Relaxed structures: Pm-3m TiTc(111) on Pnma TiSi(001)

3 cells of TiTc(111) on 2 of TiSi(001), with [11-2] along [010]; the film is strained by −0.8% and −4.1% in the plane and +3.4% along its normal. The learned potential PET-MAD placed the film on the substrate, for up to three pairs of terminations. DFT then relaxed up to 6 Å on each side of the interface, with the rest of the substrate held and the rest of the film rigid, and the same atoms of each slab alone.

The interface (20 Si, 21 Tc and 41 Ti atoms), relaxed in r2SCAN+rVV10:
82
Lattice="-7.2539 0 0 -3.6269 -6.4998 0 0 0 38.4" pbc="T T F"
Si -8.162 -6.284 7.183
Si -4.535 -6.284 7.183
Ti -6.35 -4.592 7.281
Ti -2.723 -4.592 7.281
Si -8.163 -2.946 8.108
Si -4.536 -2.946 8.108
Ti -6.349 -1.117 8.343
Ti -2.722 -1.117 8.343
Ti -8.162 -5.337 9.631
Ti -4.535 -5.337 9.631
Si -6.348 -3.519 9.665
Si -2.721 -3.519 9.665
Si -6.348 -0.286 10.742
Si -2.721 -0.286 10.742
Ti -8.161 -2.097 10.79
Ti -4.534 -2.097 10.79
Ti -6.347 -4.393 12.078
Ti -2.72 -4.393 12.078
Si -8.161 -6.214 12.161
Si -4.534 -6.214 12.161
Si -8.161 -2.964 13.211
Si -4.534 -2.964 13.211
Ti -6.348 -1.152 13.286
Ti -2.722 -1.159 13.273
Ti -4.499 -5.346 14.55
Ti -8.183 -5.37 14.591
Si -2.714 -3.531 14.648
Si -6.345 -3.537 14.665
Si -2.732 -0.282 15.631
Si -6.349 -0.367 15.707
Ti -8.174 -2.138 15.834
Ti -4.507 -2.195 15.899
Si -4.536 -6.099 17.026
Ti -2.562 -4.448 17.022
Ti -6.359 -4.305 17.101
Si -8.204 -6.413 17.208
Ti -2.526 -1.341 17.95
Ti -6.963 -1.294 18.495
Si -3.804 -3.365 18.892
Si -7.151 -5.495 19.113
Tc -8.422 -3.286 19.22
Tc -4.732 -5.572 19.38
Tc -4.695 -1.163 19.448
Ti -9.593 -5.461 20.326
Ti -5.989 -3.379 20.381
Ti -2.298 -1.179 20.564
Tc -3.543 -3.372 21.336
Tc -7.137 -1.202 21.274
Tc -7.181 -5.51 21.434
Ti -4.719 -5.516 22.286
Ti -8.371 -3.36 22.29
Ti -4.787 -1.196 22.294
Tc -9.604 -5.523 23.174
Tc -5.971 -3.355 23.185
Tc -2.333 -1.194 23.185
Ti -7.184 -5.524 24.136
Ti -3.555 -3.36 24.119
Ti -7.179 -1.19 24.111
Tc -4.774 -5.521 25.035
Tc -8.401 -3.354 25.035
Tc -4.774 -1.187 25.035
Ti -9.61 -5.521 25.957
Ti -5.983 -3.354 25.957
Ti -2.356 -1.187 25.957
Tc -7.202 -5.52 26.87
Tc -3.575 -3.353 26.87
Tc -7.202 -1.186 26.87
Ti -4.794 -5.519 27.763
Ti -8.421 -3.353 27.763
Ti -4.794 -1.186 27.763
Tc -9.638 -5.519 28.719
Tc -6.011 -3.353 28.719
Tc -2.384 -1.186 28.719
Ti -7.226 -5.519 29.605
Ti -3.599 -3.352 29.605
Ti -7.226 -1.185 29.605
Tc -4.82 -5.519 30.475
Tc -8.447 -3.353 30.475
Tc -4.82 -1.186 30.475
Ti -9.677 -5.524 31.297
Ti -6.05 -3.357 31.297
Ti -2.423 -1.19 31.297

The strained slab of Pm-3m TiTc(111) alone (21 Tc and 21 Ti atoms), relaxed in r2SCAN+rVV10:
42
Lattice="-7.2539 0 0 -3.6269 -6.4998 0 0 0 25.6" pbc="T T F"
Tc -4.564 -5.858 7.165
Tc -8.191 -3.134 7.158
Tc -5.018 -1.245 7.158
Ti -9.452 -5.413 7.833
Ti -5.824 -3.585 7.832
Ti -2.493 -1.251 7.823
Tc -7.128 -1.251 8.358
Tc -7.125 -5.586 8.668
Tc -3.499 -3.413 8.669
Ti -4.699 -5.596 9.653
Ti -8.328 -3.401 9.652
Ti -4.733 -1.248 9.66
Tc -9.544 -5.574 10.512
Tc -5.919 -3.419 10.51
Tc -2.297 -1.247 10.498
Ti -7.136 -5.58 11.473
Ti -3.51 -3.414 11.472
Ti -7.139 -1.247 11.455
Tc -4.73 -5.579 12.36
Tc -8.357 -3.412 12.36
Tc -4.73 -1.245 12.36
Ti -9.566 -5.579 13.281
Ti -5.939 -3.412 13.281
Ti -2.312 -1.245 13.281
Tc -7.158 -5.578 14.194
Tc -3.531 -3.411 14.194
Tc -7.157 -1.244 14.194
Ti -4.75 -5.577 15.087
Ti -8.377 -3.411 15.087
Ti -4.75 -1.244 15.087
Tc -9.594 -5.577 16.043
Tc -5.967 -3.411 16.043
Tc -2.34 -1.244 16.043
Ti -7.181 -5.577 16.928
Ti -3.555 -3.41 16.928
Ti -7.181 -1.244 16.928
Tc -4.776 -5.577 17.799
Tc -8.403 -3.411 17.799
Tc -4.776 -1.244 17.799
Ti -9.633 -5.582 18.621
Ti -6.006 -3.415 18.621
Ti -2.379 -1.248 18.621
